Relaxed structures: amorphous Si79Al21 oxynitride with 60% N

A learned potential made each cell by melting and quenching, and DFT then relaxed it at 0 K.

A cell of the glass, with its volume free (Al8N34O23Si31), relaxed in r2SCAN+rVV10:
96
Lattice="10.4516 0 0 0 10.4516 0 0 0 10.4516" pbc="T T T"
N 6.471 9.908 0.07
Si 0.897 5.821 0.253
N 0.995 7.523 0.27
O 8.409 7.555 0.366
O 9.846 9.613 0.447
O 0.178 2.42 0.462
Si 3.753 2.614 0.553
Si 6.997 8.509 0.851
O 5.84 7.402 1.029
Si 10.047 8.1 1.025
Si 4.533 6.523 1.181
O 4.412 1.427 1.426
O 2.707 3.35 1.636
Al 0.913 3.244 1.712
N 1.01 5.15 1.891
O 7.487 8.848 2.289
Al 2.799 4.798 2.708
N 3.989 6.129 2.683
N 9.9 7.378 2.687
Si 10.255 5.699 3.01
Al 4.719 1.039 3.102
O 9.182 4.424 3.081
N 0.696 2.597 3.368
N 5.732 2.528 3.742
O 3.056 8.736 3.662
Si 6.897 9.008 3.812
N 0.409 9.838 3.815
N 6.061 0.026 3.888
N 8.582 1.664 3.954
Si 9.593 3.082 4.008
O 3.222 3.635 4.131
Al 4.125 7.392 4.092
Si 9.848 8.381 4.131
N 3.064 0.881 4.243
Si 2.028 2.339 4.34
N 6.005 7.604 4.266
Si 2.087 9.808 4.345
Si 6.883 1.451 4.385
O 0.551 5.69 4.448
N 8.462 9.349 4.397
Si 9.47 0.265 4.481
Si 4.856 3.435 4.825
Si 6.525 6.341 5.297
N 5.63 4.805 5.377
O 8.194 6.326 5.422
N 9.899 3.493 5.598
O 3.468 6.815 5.565
N 10.145 7.936 5.807
Si 0.421 4.863 5.87
N 1.736 2.111 5.975
O 1.815 9.568 5.975
Si 3.195 1.357 6.216
O 7.038 1.431 6.183
N 4.545 2.369 6.206
N 9.804 0.385 6.25
O 1.953 4.919 6.385
Si 0.321 9.306 6.617
Al 0.075 2.158 6.72
Si 9.15 6.818 6.733
O 7.192 9.122 6.803
Si 2.904 6.18 6.912
N 6.102 6.55 6.927
Al 8.066 0.137 7.072
Si 5.525 4.962 7.157
N 10.156 5.572 7.242
Si 5.839 2.079 7.312
O 3.301 0.461 7.527
Si 6.756 7.861 7.702
N 3.989 5.185 7.845
N 6.289 3.6 7.916
O 2.301 7.296 7.929
N 8.278 7.19 8.206
O 10.42 8.947 8.176
N 0.197 3.03 8.312
N 5.81 0.821 8.535
Si 0.229 4.685 8.616
O 5.593 8.326 8.717
N 8.55 0.412 8.848
Si 2.674 0.444 9.059
N 0.956 0.541 9.059
Si 5.182 9.778 9.326
Si 9.998 10.103 9.304
Si 0.988 2.188 9.547
Si 3.513 5.03 9.464
N 1.752 4.873 9.551
Si 8.385 6.255 9.643
Al 2.574 7.897 9.569
Si 7.153 0.872 9.733
N 3.503 9.572 9.712
N 2.738 2.017 9.766
Al 6.384 3.782 9.775
N 9.822 5.418 9.949
O 7.101 5.37 9.974
N 3.606 6.537 10.298
O 7.141 2.325 10.412
N 4.598 3.984 10.394

A cell of the glass, with its volume free (Al8N36O24Si33), relaxed in r2SCAN+rVV10:
101
Lattice="10.4067 0 0 0 10.4067 0 0 0 10.4067" pbc="T T T"
Al 4.741 5.897 0.039
O 0.076 7.399 0.042
Si 9.618 6.12 0.311
Si 7.28 0.703 0.526
N 0.192 4.676 0.569
N 5.94 4.687 0.593
Si 7.584 4.959 0.588
Si 5.869 8.316 0.641
N 2.988 6.057 0.691
O 8.175 3.464 0.827
Si 5.376 3.18 1.039
N 2.193 8.633 1.142
N 8.853 0.707 1.341
O 7.381 8.495 1.257
N 3.833 0.564 1.425
N 6.335 1.771 1.562
Al 10.084 9.627 1.618
N 8.53 5.999 1.674
Si 3.081 7.331 1.846
O 2.027 3.05 1.89
N 4.762 7.857 1.855
Si 2.6 9.977 2.03
O 1.082 0.292 2.081
Si 0.762 4.069 2.082
Al 8.424 2.45 2.258
O 4.525 3.507 2.388
Si 8.138 7.475 2.395
O 10.139 2.794 2.46
Si 5.073 0.984 2.552
Al 1.188 1.835 2.843
N 9.517 8.403 2.821
O 5.838 10.104 3.241
O 7.002 7.323 3.502
Al 5.587 8.29 3.489
N 2.638 7.146 3.555
O 3.025 9.774 3.561
N 0.984 4.767 3.663
N 4.595 1.605 4.045
N 7.945 2.701 4.006
Si 4.495 3.34 4.02
O 8.455 0.006 4.231
Si 2.176 5.778 4.405
Si 9.438 9.097 4.39
N 1.334 1.898 4.633
Al 2.138 8.737 4.662
N 5.718 4.251 4.796
Si 1.38 3.541 4.946
Si 7.396 4.033 4.934
N 3.127 4.22 4.933
O 8.182 5.474 4.94
N 0.523 9.671 4.928
Si 5.318 0.145 4.957
Si 8.102 1.349 5.08
N 5.362 8.812 5.219
O 8.8 8.042 5.427
Si 0.568 0.787 5.733
N 6.567 1.042 5.773
N 1.69 6.301 6.045
Si 8.352 6.64 6.072
N 9.426 1.47 6.225
Al 4.631 4.769 6.189
N 0.344 3.904 6.272
N 2.805 8.826 6.401
O 4.252 0.698 6.463
O 7.836 3.518 6.468
Si 5.5 7.784 6.585
N 4.323 6.532 6.684
Si 9.358 3.066 6.881
Si 5.584 1.725 6.968
Si 0.571 5.432 7.029
Si 2.795 7.268 7.025
O 9.559 6.213 7.095
N 6.972 6.904 7.075
N 1.506 0.692 7.186
Si 3.02 10.239 7.245
N 5.004 3.279 7.348
O 5.299 8.948 7.781
O 6.063 0.924 8.294
O 2.569 2.846 8.397
O 9.36 3.471 8.468
Si 6.41 9.756 8.627
Si 1.8 1.452 8.669
Si 4.059 3.364 8.737
N 1.099 5.014 8.657
N 2.309 7.389 8.685
Si 7.268 7.077 8.804
O 7.702 8.756 8.783
N 3.101 0.246 9.025
O 3.814 4.976 9.078
O 8.146 0.956 9.487
Si 0.21 3.765 9.485
Si 2.343 5.875 9.498
N 8.258 5.891 9.614
N 0.531 1.995 9.717
N 5.822 7.204 9.78
Al 1.355 8.461 9.916
Si 9.675 0.904 10.144
N 4.576 2.454 10.092
Si 4.298 0.734 10.196
O 0.073 9.85 10.166
N 5.864 10.039 10.315

A cell of the glass, with its volume free (Al8N34O23Si31), relaxed in r2SCAN+rVV10:
96
Lattice="10.3059 0 0 0 10.3059 0 0 0 10.3059" pbc="T T T"
O 0.9 0.456 0.055
O 2.195 2.664 0.09
N 1.79 8.22 0.189
N 5.005 8.098 0.314
O 5.72 5.683 0.404
N 0.885 5.874 0.424
Si 2.544 6.667 0.385
O 3.464 0.168 0.532
Si 6.567 2.028 0.52
Al 1.095 3.966 0.62
O 9.525 8.079 0.686
Si 8.007 8.552 0.707
Al 7.47 5.542 0.842
Si 4.967 9.69 0.919
Si 1.937 9.778 0.861
N 5.094 2.714 1.069
O 7.25 7.282 1.444
N 3.322 6.079 1.726
Al 5.007 6.796 1.732
N 8.84 4.838 1.836
O 7.516 2.005 1.952
O 7.818 9.541 1.955
Si 0.003 5.627 2.125
N 1.209 4.371 2.527
O 1.987 9.758 2.492
N 5.328 9.633 2.56
Si 5.132 3.212 2.715
O 9.99 0.29 2.825
N 6.461 4.382 2.836
Al 8.333 0.661 2.943
Si 8.187 3.701 2.938
O 9.5 2.676 3.102
Si 2.744 5.204 3.062
N 0.164 6.763 3.229
Al 6.778 8.386 3.153
N 3.735 3.879 3.45
O 5.333 7.188 3.412
Si 1.108 0.396 3.538
N 1.865 1.949 3.536
Si 0.65 3.156 3.718
N 4.911 1.798 3.81
Si 5.413 0.187 4.023
O 7.722 6.861 3.952
Si 3.364 2.409 4.32
Si 6.866 5.372 4.289
O 2.803 6.132 4.363
Si 9.366 6.959 4.399
N 7.134 10.251 4.435
N 8.119 4.257 4.625
O 9.377 8.577 4.587
Al 4.327 6.74 4.933
N 0.916 0.237 5.242
O 4.665 9.661 5.277
N 0.385 3.49 5.37
N 5.835 5.816 5.498
O 8.864 1.52 5.68
Si 0.025 9.226 5.711
Si 9.262 4.313 5.909
Si 7.84 0.349 6.03
N 3.305 2.241 6.03
N 9.517 6.077 5.965
Al 0.254 1.797 6.173
O 0.971 8.069 6.303
N 3.756 7.439 6.584
Si 4.188 9.05 6.747
N 8.95 9.487 6.813
Si 5.605 5.184 7.02
Si 0.335 6.772 7.023
N 5.953 3.487 7.105
Si 4.252 3.131 7.206
N 3.924 4.799 7.154
O 2.99 9.968 7.317
Si 2.743 1.258 7.371
N 6.999 0.916 7.457
N 8.682 3.603 7.455
O 1.503 5.826 7.553
Si 3.099 6.189 7.581
N 1.11 1.573 7.834
Si 7.227 2.623 7.765
O 5.409 9.18 7.874
O 5.982 6.297 8.212
Si 8.861 8.668 8.224
N 3.879 2.013 8.442
N 9.991 7.485 8.496
Si 6.426 10.147 8.69
Si 8.777 3.822 9.209
N 3.452 6.384 9.262
N 7.707 9.058 9.357
Si 0.901 1.875 9.486
N 7.412 2.74 9.514
Si 5.109 6.724 9.535
O 8.353 5.328 9.634
N 10.151 3.125 9.913
Si 0.329 7.402 10.08
N 5.935 0.494 10.211
Al 3.848 1.962 10.259
